Relaxed crystal structures

Ba24Sr11CaO36 (Pmm2), relaxed in r2SCAN0:
{"group": "Pmm2", "cell": {"a": 11.361, "b": 11.492, "c": 10.776}, "sites": [["Ba", "2g", 0, 0.3348, 0], ["Ba", "2g", 0, 0.3348, 0.4999], ["Ba", "2h", 0.5, 0.1658, 0.2498], ["Ba", "2h", 0.5, 0.167, 0.7499], ["Ba", "4i", 0.1667, 0.1653, 0.75], ["Ba", "4i", 0.1673, 0.1661, 0.2499], ["Ba", "4i", 0.3345, 0.3354, 0.5016], ["Ba", "4i", 0.3347, 0.3356, 0.998], ["Sr", "1a", 0, 0, 0.0008], ["Sr", "1a", 0, 0, 0.4991], ["Sr", "1d", 0.5, 0.5, 0.2485], ["Sr", "2e", 0.3335, 0, 0.4999], ["Sr", "2e", 0.3335, 0, 0.9999], ["Sr", "2f", 0.1673, 0.5, 0.2499], ["Sr", "2f", 0.169, 0.5, 0.7498], ["Ca", "1d", 0.5, 0.5, 0.7466], ["O", "1a", 0, 0, 0.2502], ["O", "1a", 0, 0, 0.7502], ["O", "1d", 0.5, 0.5, 0.0004], ["O", "1d", 0.5, 0.5, 0.5097], ["O", "2e", 0.3324, 0, 0.75], ["O", "2e", 0.333, 0, 0.2501], ["O", "2f", 0.167, 0.5, 0.5008], ["O", "2f", 0.167, 0.5, 0.9995], ["O", "2g", 0, 0.3451, 0.75], ["O", "2g", 0, 0.3459, 0.25], ["O", "2h", 0.5, 0.1539, 0.5001], ["O", "2h", 0.5, 0.1539, 0.9999], ["O", "4i", 0.1667, 0.1543, 0.5009], ["O", "4i", 0.1666, 0.1543, 0.9994], ["O", "4i", 0.3342, 0.3465, 0.2504], ["O", "4i", 0.3401, 0.3512, 0.7501]]}

Ba24Sr11ZnO36 (Pm), relaxed in r2SCAN0:
{"group": "Pm", "cell": {"a": 10.785, "b": 11.476, "c": 11.42, "beta": 90.36}, "sites": [["Ba", "2c", 0, 0.1619, 0], ["Ba", "2c", 0.0002, 0.1648, 0.3306], ["Ba", "2c", 0.0015, 0.169, 0.6654], ["Ba", "2c", 0.2401, 0.3359, 0.8218], ["Ba", "2c", 0.2514, 0.334, 0.1549], ["Ba", "2c", 0.2597, 0.3278, 0.485], ["Ba", "2c", 0.5004, 0.1669, 0.9913], ["Ba", "2c", 0.5027, 0.1662, 0.6624], ["Ba", "2c", 0.505, 0.1649, 0.3268], ["Ba", "2c", 0.7506, 0.334, 0.1574], ["Ba", "2c", 0.7532, 0.34, 0.4974], ["Ba", "2c", 0.7569, 0.3386, 0.8227], ["Sr", "1a", 0.2505, 0, 0.828], ["Sr", "1a", 0.2516, 0, 0.4959], ["Sr", "1a", 0.2538, 0, 0.1626], ["Sr", "1a", 0.7488, 0, 0.162], ["Sr", "1a", 0.752, 0, 0.8289], ["Sr", "1a", 0.7525, 0, 0.4969], ["Sr", "1b", 0.0001, 0.5, 0.9903], ["Sr", "1b", 0.002, 0.5, 0.3174], ["Sr", "1b", 0.4985, 0.5, 0.6605], ["Sr", "1b", 0.4992, 0.5, 0.9891], ["Sr", "1b", 0.5031, 0.5, 0.3238], ["Zn", "1b", 0.055, 0.5, 0.5859], ["O", "1a", 0.001, 0, 0.4987], ["O", "1a", 0.0016, 0, 0.8252], ["O", "1a", 0.5003, 0, 0.4944], ["O", "1a", 0.5008, 0, 0.162], ["O", "1a", 0.5013, 0, 0.8259], ["O", "1a", 0.9995, 0, 0.1759], ["O", "1b", 0.2231, 0.5, 0.6479], ["O", "1b", 0.2487, 0.5, 0.9903], ["O", "1b", 0.251, 0.5, 0.3257], ["O", "1b", 0.7191, 0.5, 0.6599], ["O", "1b", 0.7494, 0.5, 0.9925], ["O", "1b", 0.7521, 0.5, 0.3265], ["O", "2c", 0.001, 0.3448, 0.1673], ["O", "2c", 0.007, 0.3605, 0.5032], ["O", "2c", 0.2509, 0.1536, 0.9928], ["O", "2c", 0.2508, 0.1547, 0.3266], ["O", "2c", 0.251, 0.1555, 0.6582], ["O", "2c", 0.4937, 0.345, 0.8271], ["O", "2c", 0.5005, 0.3457, 0.1608], ["O", "2c", 0.5013, 0.3456, 0.4925], ["O", "2c", 0.7488, 0.1528, 0.9951], ["O", "2c", 0.7525, 0.1555, 0.66], ["O", "2c", 0.7519, 0.1557, 0.3293], ["O", "2c", 0.9984, 0.3283, 0.8527]]}

Ba24Sr11ScO36 (Pmm2), relaxed in r2SCAN0:
{"group": "Pmm2", "cell": {"a": 11.308, "b": 11.485, "c": 10.759}, "sites": [["Ba", "2g", 0, 0.3351, 0], ["Ba", "2g", 0, 0.3348, 0.4995], ["Ba", "2h", 0.5, 0.1656, 0.2491], ["Ba", "2h", 0.5, 0.1683, 0.7497], ["Ba", "4i", 0.1652, 0.1632, 0.7509], ["Ba", "4i", 0.1677, 0.1665, 0.249], ["Ba", "4i", 0.3332, 0.3329, 0.501], ["Ba", "4i", 0.337, 0.3371, 0.997], ["Sr", "1a", 0, 0, 0.0035], ["Sr", "1a", 0, 0, 0.4969], ["Sr", "1d", 0.5, 0.5, 0.2466], ["Sr", "2e", 0.3339, 0, 0.4997], ["Sr", "2e", 0.334, 0, 0.9998], ["Sr", "2f", 0.1676, 0.5, 0.2498], ["Sr", "2f", 0.1716, 0.5, 0.7492], ["Sc", "1d", 0.5, 0.5, 0.7268], ["O", "1a", 0, 0, 0.2509], ["O", "1a", 0, 0, 0.7507], ["O", "1d", 0.5, 0.5, 0.0209], ["O", "1d", 0.5, 0.5, 0.5383], ["O", "2e", 0.3317, 0, 0.75], ["O", "2e", 0.3326, 0, 0.2503], ["O", "2f", 0.1686, 0.5, 0.5036], ["O", "2f", 0.1687, 0.5, 0.9965], ["O", "2g", 0, 0.3457, 0.7497], ["O", "2g", 0, 0.3473, 0.2499], ["O", "2h", 0.5, 0.1543, 0.999], ["O", "2h", 0.5, 0.1545, 0.5005], ["O", "4i", 0.1674, 0.155, 0.5031], ["O", "4i", 0.1669, 0.1546, 0.9983], ["O", "4i", 0.3344, 0.3473, 0.2531], ["O", "4i", 0.3612, 0.3686, 0.7487]]}

Ba24Sr11LuO36 (Pmmm), no spin, relaxed in r2SCAN0:
{"group": "Pmmm", "cell": {"a": 10.735, "b": 11.331, "c": 11.505}, "sites": [["Ba", "2q", 0, 0, 0.3348], ["Ba", "2s", 0.5, 0, 0.3339], ["Ba", "4u", 0, 0.3325, 0.3339], ["Ba", "4v", 0.5, 0.3344, 0.3361], ["Ba", "4x", 0.2497, 0.5, 0.1653], ["Ba", "8A", 0.2523, 0.1657, 0.1656], ["Sr", "1a", 0, 0, 0], ["Sr", "2l", 0.2479, 0.5, 0.5], ["Sr", "2m", 0, 0.3327, 0], ["Sr", "2o", 0.5, 0.3311, 0], ["Sr", "4z", 0.2498, 0.1663, 0.5], ["Lu", "1b", 0.5, 0, 0], ["O", "1g", 0, 0.5, 0.5], ["O", "1h", 0.5, 0.5, 0.5], ["O", "2i", 0.2815, 0, 0], ["O", "2n", 0, 0.1678, 0.5], ["O", "2p", 0.5, 0.1682, 0.5], ["O", "2r", 0, 0.5, 0.1529], ["O", "2t", 0.5, 0.5, 0.1536], ["O", "4u", 0, 0.1623, 0.1503], ["O", "4v", 0.5, 0.1477, 0.1386], ["O", "4w", 0.2504, 0, 0.3458], ["O", "4y", 0.2519, 0.3319, 0], ["O", "8A", 0.2516, 0.3329, 0.3454]]}
